Relaxed structures from a DFT study of rutile TiO2 with 1 Sn for Ti in 8 formula units; (101) film clamped to the lattice of MoO2

They can include metastable forms, forms that only their symmetry keeps from distorting, and reference structures, such as a clean host or a free molecule. Many lattices were held, and may come from another functional. Learned potentials proposed many of the starting structures, and made any amorphous part.

A crystal, started in the rutile structure (16 O, 1 Sn and 7 Ti atoms), relaxed in PBEsol while clamped as a (101) film:
24
Lattice="4.6289 4.8286 0.1679 4.6517 -4.8624 0.1659 -4.2287 0.0267 -6.0494" pbc="T T T"
O -1.009 -1.563 -5.84
O 1.713 1.389 -5.775
O -0.674 0.827 -4.472
Ti 2.63 -2.721 -4.392
O 1.164 -0.953 -4.352
O 1.183 3.855 -4.403
O 3.982 0.776 -4.34
Ti 2.515 2.561 -4.296
O 1.539 -3.454 -3.017
Ti 0.317 -0.059 -2.962
O 3.442 -1.576 -2.921
O 1.538 1.442 -2.904
Ti 4.626 -0.06 -2.792
O 3.365 3.232 -2.793
O 3.798 -4.076 -1.358
Sn 2.391 -2.524 -1.404
O 0.964 -0.971 -1.445
O 3.782 0.773 -1.367
Ti 2.253 2.443 -1.404
O 5.617 -1.014 -1.266
O 1.352 1.44 -0.007
O 3.185 3.222 0.106
Ti 4.676 -0.054 0.166
Ti 9.091 -0.172 0.324

A crystal, started in the rutile structure (16 O, 1 Sn and 7 Ti atoms), relaxed in r2SCAN+rVV10 while clamped as a (101) film:
24
Lattice="4.6231 4.8384 0.1676 4.6349 -4.8577 0.1672 -4.1907 0.0169 -6.0638" pbc="T T T"
O -0.981 -1.572 -5.859
O 1.734 1.396 -5.802
O -0.655 0.826 -4.484
Ti 2.625 -2.704 -4.397
O 1.191 -0.954 -4.362
O 1.209 3.856 -4.413
O 3.985 0.779 -4.349
Ti 2.545 2.55 -4.312
O 1.544 -3.45 -3.018
Ti 0.322 -0.058 -2.967
O 3.449 -1.579 -2.914
O 1.545 1.445 -2.912
Ti 4.634 -0.062 -2.797
O 3.381 3.234 -2.804
O 3.785 -4.072 -1.362
Sn 2.388 -2.523 -1.407
O 0.974 -0.971 -1.448
O 3.773 0.781 -1.376
Ti 2.268 2.436 -1.409
O 5.614 -1.004 -1.267
O 3.186 3.227 0.104
O 5.979 -3.411 0.163
Ti 4.661 -0.044 0.169
Ti 9.074 -0.159 0.327

A crystal, started in the rutile structure (16 O, 1 Sn and 7 Ti atoms), relaxed in LDA while clamped as a (101) film:
24
Lattice="4.591 4.8106 0.1594 4.5904 -4.8177 0.1589 -4.1433 0.011 -5.9937" pbc="T T T"
O -0.955 -1.555 -5.786
Ti 4.868 -0.132 -5.678
O 1.732 1.385 -5.73
Ti 2.606 -2.667 -4.357
O -0.643 0.818 -4.434
O 1.212 3.834 -4.361
O 1.192 -0.957 -4.313
O 3.959 0.792 -4.315
Ti 2.54 2.518 -4.266
O 1.521 -3.426 -2.998
O 3.424 -1.555 -2.899
Ti 0.304 -0.048 -2.943
O 1.541 1.435 -2.891
Ti 4.613 -0.054 -2.772
O 3.371 3.215 -2.77
O 3.751 -4.038 -1.364
Sn 2.362 -2.499 -1.395
O 0.963 -0.957 -1.426
O 3.735 0.794 -1.364
Ti 2.284 2.394 -1.396
O 5.567 -0.986 -1.265
O 1.328 1.435 -0.016
O 3.163 3.21 0.105
Ti 4.63 -0.06 0.155
